Relaxed structures: Fm-3m SrO(100) on R-3m GeSb2Te4(0001)

6 cells of SrO(100) on 5 of GeSb2Te4(0001), with [01-1] along [10-10]; the film is strained by +1.3% and −2.5% in the plane and +0.5% along its normal. The learned potential PET-MAD placed the film on the substrate, for up to three pairs of terminations. DFT then relaxed up to 6 Å on each side of the interface, with the rest of the substrate held and the rest of the film rigid, and the same atoms of each slab alone.

The interface (10 Ge, 42 O, 20 Sb, 42 Sr and 40 Te atoms), relaxed in r2SCAN+rVV10:
154
Lattice="0 7.3783 0 -10.6496 -3.6891 0 0 0 57.6" pbc="T T F"
Te -10.648 -1.229 7.099
Te -6.388 -1.229 7.099
Te -8.518 2.46 7.099
Te -4.258 2.46 7.099
Te -2.128 6.149 7.099
Sb -8.514 -2.457 8.798
Sb -10.644 1.232 8.798
Sb -6.384 1.232 8.798
Sb -2.124 1.232 8.798
Sb -4.254 4.921 8.798
Te -10.648 -3.687 10.809
Te -8.518 0.002 10.809
Te -4.259 0.002 10.809
Te -6.389 3.692 10.809
Te -2.129 3.692 10.809
Ge -6.39 -1.23 12.465
Ge -8.52 2.459 12.465
Ge -4.26 2.459 12.465
Ge 0 2.459 12.465
Ge -2.13 6.149 12.465
Te -8.52 -2.459 14.154
Te -6.39 1.23 14.154
Te -2.13 1.23 14.154
Te -4.26 4.919 14.154
Te 0 4.919 14.154
Sb -8.52 0 16.163
Sb -4.26 0 16.163
Sb 0 0 16.163
Sb -6.39 3.689 16.163
Sb -2.13 3.689 16.163
Te -6.39 -1.23 17.862
Te -8.52 2.459 17.862
Te -4.26 2.459 17.862
Te 0 2.459 17.862
Te -2.13 6.149 17.862
Te -8.52 -2.459 20.818
Te -6.39 1.23 20.818
Te -2.13 1.23 20.818
Te -4.26 4.919 20.818
Te 0 4.919 20.818
Sb -8.52 0 22.518
Sb -4.26 0 22.518
Sb 0 0 22.518
Sb -6.39 3.689 22.518
Sb -2.13 3.689 22.518
Te -6.39 -1.23 24.526
Te -8.52 2.459 24.526
Te -4.26 2.459 24.526
Te 0 2.459 24.526
Te -2.13 6.149 24.526
Ge -8.52 -2.459 26.215
Ge -6.39 1.23 26.215
Ge -2.13 1.23 26.215
Ge -4.26 4.919 26.215
Ge 0 4.919 26.215
Te -10.645 -3.685 27.905
Te -8.523 0.008 27.893
Te -4.253 0.006 27.897
Te -6.4 3.693 27.905
Te -2.144 3.696 27.898
Sb -6.378 -1.168 29.918
Sb -8.521 2.503 29.892
Sb -4.288 2.509 29.903
Sb -0.018 2.52 29.918
Sb -2.107 6.197 29.903
Te -8.525 -2.416 31.568
Te -10.644 1.258 31.638
Te -6.406 1.257 31.64
Te -2.152 1.268 31.595
Te -4.249 4.958 31.593
Sr -8.51 -2.75 35.039
Sr -8.51 0.936 34.984
Sr -4.95 0.935 35
Sr -1.4 0.938 35.027
Sr -4.97 4.626 35.028
Sr -1.421 4.625 35.001
O -10.285 -0.901 35.091
O -6.735 -0.902 35.091
O -3.184 -0.904 35.091
O -10.284 2.784 35.088
O -6.736 2.784 35.088
O -3.186 2.786 35.091
O -8.51 0.941 37.546
O -4.958 0.94 37.55
O -8.51 -2.749 37.561
Sr -10.284 -0.899 37.577
Sr -6.735 -0.899 37.577
Sr -3.185 -0.905 37.577
O -1.408 0.94 37.558
Sr -10.284 2.779 37.577
Sr -6.735 2.778 37.577
Sr -3.185 2.784 37.577
O -4.962 4.629 37.558
O -1.411 4.63 37.55
Sr -8.51 -2.748 40.151
O -10.285 -0.903 40.151
O -6.735 -0.903 40.151
O -3.185 -0.903 40.151
Sr -8.51 0.941 40.151
Sr -4.96 0.941 40.151
Sr -1.41 0.941 40.151
O -10.285 2.786 40.151
O -6.735 2.786 40.151
O -3.185 2.786 40.151
Sr -4.96 4.63 40.151
Sr -1.41 4.63 40.151
O -8.51 -2.748 42.738
Sr -10.285 -0.903 42.738
Sr -6.735 -0.903 42.738
Sr -3.185 -0.903 42.738
O -8.51 0.941 42.738
O -4.96 0.941 42.738
O -1.41 0.941 42.738
Sr -10.285 2.786 42.738
Sr -6.735 2.786 42.738
Sr -3.185 2.786 42.738
O -4.96 4.63 42.738
O -1.41 4.63 42.738
Sr -8.51 -2.748 45.325
O -10.285 -0.903 45.325
O -6.735 -0.903 45.325
O -3.185 -0.903 45.325
Sr -8.51 0.941 45.325
Sr -4.96 0.941 45.325
Sr -1.41 0.941 45.325
O -10.285 2.786 45.325
O -6.735 2.786 45.325
O -3.185 2.786 45.325
Sr -4.96 4.63 45.325
Sr -1.41 4.63 45.325
O -8.511 -2.747 47.91
Sr -10.284 -0.902 47.912
Sr -6.734 -0.902 47.912
Sr -3.184 -0.902 47.912
O -8.511 0.942 47.91
O -4.961 0.942 47.91
O -1.411 0.942 47.91
Sr -10.284 2.787 47.912
Sr -6.734 2.787 47.912
Sr -3.184 2.787 47.912
O -4.961 4.631 47.91
O -1.411 4.631 47.91
O -10.286 -0.908 50.396
O -6.736 -0.908 50.396
O -3.187 -0.908 50.396
O -10.286 2.781 50.396
O -6.736 2.781 50.396
O -3.187 2.781 50.396
Sr -8.51 -2.748 50.47
Sr -8.51 0.941 50.47
Sr -4.96 0.941 50.47
Sr -1.411 0.941 50.47
Sr -4.96 4.63 50.47
Sr -1.411 4.63 50.47

The strained slab of Fm-3m SrO(100) alone (42 O and 42 Sr atoms), relaxed in r2SCAN+rVV10:
84
Lattice="0 7.3783 0 -10.6496 -3.6891 0 0 0 28.8" pbc="T T F"
Sr -8.509 -2.737 6.685
O -10.284 -0.894 6.745
O -6.734 -0.894 6.745
O -3.184 -0.894 6.745
Sr -8.509 0.952 6.685
Sr -4.959 0.952 6.685
Sr -1.409 0.952 6.685
O -10.284 2.795 6.745
O -6.734 2.795 6.745
O -3.184 2.795 6.745
Sr -4.959 4.641 6.685
Sr -1.409 4.641 6.685
O -8.509 -2.737 9.212
Sr -10.284 -0.892 9.237
Sr -6.734 -0.892 9.237
Sr -3.184 -0.892 9.237
O -8.509 0.952 9.212
O -4.959 0.952 9.212
O -1.409 0.952 9.212
Sr -10.284 2.797 9.237
Sr -6.734 2.797 9.237
Sr -3.184 2.797 9.237
O -4.959 4.641 9.212
O -1.409 4.641 9.212
Sr -8.508 -2.737 11.813
O -10.283 -0.892 11.813
O -6.733 -0.892 11.813
O -3.183 -0.892 11.813
Sr -8.508 0.952 11.813
Sr -4.958 0.952 11.813
Sr -1.408 0.953 11.813
O -10.283 2.797 11.813
O -6.733 2.797 11.813
O -3.183 2.797 11.813
Sr -4.958 4.642 11.813
Sr -1.408 4.642 11.813
O -8.508 -2.737 14.4
Sr -10.283 -0.892 14.4
Sr -6.733 -0.892 14.4
Sr -3.183 -0.892 14.4
O -8.508 0.952 14.4
O -4.958 0.952 14.4
O -1.408 0.953 14.4
Sr -10.283 2.797 14.4
Sr -6.733 2.797 14.4
Sr -3.183 2.797 14.4
O -4.958 4.642 14.4
O -1.408 4.642 14.4
Sr -8.508 -2.737 16.987
O -10.283 -0.892 16.987
O -6.733 -0.892 16.987
O -3.183 -0.892 16.987
Sr -8.508 0.952 16.987
Sr -4.958 0.952 16.987
Sr -1.408 0.953 16.987
O -10.283 2.797 16.987
O -6.733 2.797 16.987
O -3.183 2.797 16.987
Sr -4.958 4.642 16.987
Sr -1.408 4.642 16.987
O -8.509 -2.736 19.572
Sr -10.282 -0.891 19.574
Sr -6.732 -0.891 19.574
Sr -3.183 -0.891 19.574
O -8.509 0.953 19.572
O -4.96 0.953 19.572
O -1.41 0.953 19.572
Sr -10.282 2.798 19.574
Sr -6.732 2.798 19.574
Sr -3.183 2.798 19.574
O -4.96 4.642 19.572
O -1.41 4.642 19.572
Sr -8.509 -2.737 22.132
O -10.285 -0.896 22.058
O -6.735 -0.896 22.058
O -3.185 -0.896 22.058
Sr -8.509 0.952 22.132
Sr -4.959 0.952 22.132
Sr -1.409 0.952 22.132
O -10.285 2.793 22.058
O -6.735 2.793 22.058
O -3.185 2.793 22.058
Sr -4.959 4.641 22.132
Sr -1.409 4.641 22.132
